Relaxed surfaces of Y2SiTe (I41/amd)

Miller indices refer to the conventional cell with roughly a = 6.0 Å, c = 12.2 Å. A slab's termination, or an adsorbate's site, needn't be the most stable one. Unless it was free, the lattice is the bulk crystal's, which may come from another functional.

A (301) slab (12 Si, 12 Te and 24 Y atoms), relaxed in r2SCAN:
48
Lattice="6.0294 0 0 -3.0147 18.4265 0 0 0 26.7006" pbc="T T F"
Te 1.507 7.634 7.331
Y 4.522 7.866 7.912
Y 1.507 10.667 8.246
Si -1.507 10.583 8.258
Y -1.507 13.363 8.704
Si 1.507 13.475 8.731
Te -1.507 16.531 8.857
Te 4.522 1.032 9.349
Y 1.507 16.22 9.363
Y 1.507 1.136 9.932
Si 1.507 3.928 10.251
Y 4.522 4.048 10.252
Y 1.507 6.769 10.392
Si 4.522 6.917 10.554
Y -1.507 9.808 11.09
Te 1.507 9.926 11.168
Y 1.507 13.109 11.634
Te -1.507 12.959 11.683
Si 1.507 15.956 12.148
Y -1.507 16.114 12.055
Y 4.522 0.362 12.515
Si 1.507 0.485 12.657
Y 1.507 3.344 13.109
Te 4.522 3.473 13.204
Te 1.507 6.51 13.496
Y 4.522 6.639 13.592
Si -1.507 9.498 14.044
Y 1.507 9.62 14.185
Y -1.507 12.295 14.645
Si 1.507 12.453 14.553
Te -1.507 15.45 15.018
Y 1.507 15.3 15.066
Te 4.522 0.056 15.533
Y 1.507 0.175 15.611
Si 1.507 3.066 16.146
Y 4.522 3.213 16.309
Y 1.507 5.935 16.449
Si 4.522 6.055 16.449
Y 4.522 8.847 16.769
Y 1.507 12.189 17.338
Te 1.507 8.951 17.352
Te -1.507 11.878 17.844
Si 1.507 14.934 17.969
Y -1.507 15.046 17.997
Si -1.507 17.826 18.443
Y 1.507 17.742 18.455
Y 1.507 2.117 18.789
Te 4.522 2.349 19.37

A (107) slab (14 Si, 14 Te and 28 Y atoms), relaxed in r2SCAN:
56
Lattice="6.0294 0 0 -3.0147 21.9555 0 0 0 26.5321" pbc="T T F"
Si 4.522 2.578 7.651
Y 1.507 2.731 7.865
Te -1.507 12.442 7.86
Te -1.507 21.749 8.189
Y 1.507 12.157 8.42
Y 1.507 21.854 8.544
Si 1.507 9.455 8.935
Y 4.522 9.585 8.972
Si 1.507 19.035 9.393
Te 4.522 6.669 9.557
Y -1.507 19.136 9.637
Y 1.507 6.7 10.017
Te -1.507 16.187 9.972
Y 4.522 3.686 10.22
Y 1.507 16.303 10.272
Si 1.507 3.755 10.489
Si 1.507 13.355 10.947
Y -1.507 13.379 11.021
Te 4.522 0.878 11.417
Y 1.507 0.862 11.492
Y 1.507 10.282 11.658
Te 4.522 10.426 11.88
Y 1.507 19.895 12.105
Si -1.507 19.944 12.321
Si 1.507 7.481 12.722
Y 4.522 7.524 12.783
Y -1.507 17.101 13.245
Te 1.507 17.063 13.21
Y 1.507 4.524 13.287
Te 4.522 4.561 13.322
Y 1.507 14.101 13.749
Si -1.507 14.143 13.811
Si 1.507 1.681 14.211
Y 4.522 1.729 14.428
Te 1.507 11.198 14.652
Y -1.507 11.342 14.874
Y -1.507 20.762 15.04
Te 1.507 20.746 15.115
Y 1.507 8.245 15.511
Si 4.522 8.269 15.585
Si -1.507 17.869 16.043
Y 4.522 5.321 16.26
Y 1.507 17.938 16.312
Y -1.507 14.924 16.515
Te 1.507 5.437 16.56
Y 1.507 2.488 16.896
Te 1.507 14.956 16.975
Si 4.522 2.589 17.139
Y 1.507 12.039 17.56
Si -1.507 12.169 17.598
Y 1.507 21.726 17.988
Y 4.522 9.467 18.112
Te -1.507 21.831 18.343
Te 1.507 9.183 18.672
Y -1.507 18.893 18.667
Si 1.507 19.047 18.881

A (107) slab (14 Si, 14 Te and 28 Y atoms), relaxed in r2SCAN:
56
Lattice="6.0294 0 0 -3.0147 21.9555 0 0 0 27.3641" pbc="T T F"
Te 1.507 1.998 7.411
Y 4.522 1.713 7.969
Si 1.507 20.962 8.492
Y -1.507 21.097 8.518
Si 4.522 8.518 8.945
Te -1.507 18.131 9.044
Y 1.507 8.673 9.172
Te 1.507 5.767 9.523
Y 1.507 18.209 9.585
Y 4.522 5.857 9.818
Si 1.507 15.352 10.209
Y -1.507 15.385 10.268
Si 4.522 2.926 10.493
Y 1.507 2.961 10.565
Te -1.507 12.491 10.856
Y 1.507 21.838 11.201
Y 1.507 12.587 11.306
Te 1.507 0.023 11.408
Y 4.522 9.539 11.553
Si 1.507 9.616 11.813
Si 1.507 19.071 12.277
Y -1.507 19.117 12.366
Te 4.522 6.7 12.736
Y 1.507 6.699 12.764
Y 1.507 16.128 12.93
Te -1.507 16.209 13.178
Y 4.522 3.733 13.281
Si 1.507 3.751 13.339
Si 1.507 13.303 14.025
Y -1.507 13.322 14.084
Te 4.522 0.845 14.187
Y 1.507 0.926 14.434
Y 1.507 10.355 14.601
Te 4.522 10.354 14.629
Y 1.507 19.893 14.998
Si -1.507 19.939 15.088
Si 1.507 7.439 15.551
Y 4.522 7.516 15.812
Te 1.507 17.031 15.956
Y 1.507 4.468 16.058
Y -1.507 17.172 16.163
Te 4.522 4.563 16.508
Y 1.507 14.093 16.799
Si -1.507 14.128 16.871
Y 4.522 1.669 17.097
Si 1.507 1.702 17.155
Y -1.507 11.197 17.546
Te 1.507 11.288 17.842
Y -1.507 20.801 17.779
Y 1.507 8.382 18.192
Te 1.507 20.879 18.32
Si 4.522 8.537 18.419
Y 1.507 17.913 18.846
Si -1.507 18.048 18.872
Y -1.507 15.341 19.395
Te 1.507 15.056 19.953

A (105) slab (10 Si, 10 Te and 20 Y atoms), relaxed in r2SCAN:
40
Lattice="6.0294 0 0 -3.0147 16.2458 0 0 0 25.9821" pbc="T T F"
Te 1.507 2.774 7.426
Y 4.522 2.544 8.016
Si -1.507 9.351 8.277
Y 1.507 9.528 8.483
Y 1.507 0.062 8.848
Si 1.507 16.165 8.823
Te 1.507 6.681 9.148
Y 4.522 6.801 9.429
Te -1.507 13.487 9.756
Y 1.507 13.565 10.214
Si 4.522 3.969 10.421
Y 1.507 4.008 10.484
Y -1.507 10.624 10.766
Si 1.507 10.712 11.024
Y 4.522 1.033 11.447
Te 1.507 1.183 11.659
Te 4.522 7.933 12.244
Y 1.507 7.938 12.263
Si 1.507 14.614 12.819
Y -1.507 14.646 12.87
Y 4.522 5.046 13.112
Si 1.507 5.078 13.163
Te -1.507 11.759 13.738
Y 1.507 11.754 13.719
Te 4.522 2.263 14.323
Y 1.507 2.413 14.535
Si 1.507 8.98 14.958
Y -1.507 9.067 15.216
Y 1.507 15.684 15.498
Si -1.507 15.723 15.561
Y 1.507 6.127 15.768
Te 4.522 6.205 16.226
Y -1.507 12.891 16.554
Te 1.507 13.011 16.834
Y 4.522 3.384 17.134
Si 1.507 3.526 17.159
Y 1.507 10.163 17.499
Si -1.507 10.341 17.705
Y 1.507 0.902 17.966
Te 4.522 0.672 18.556
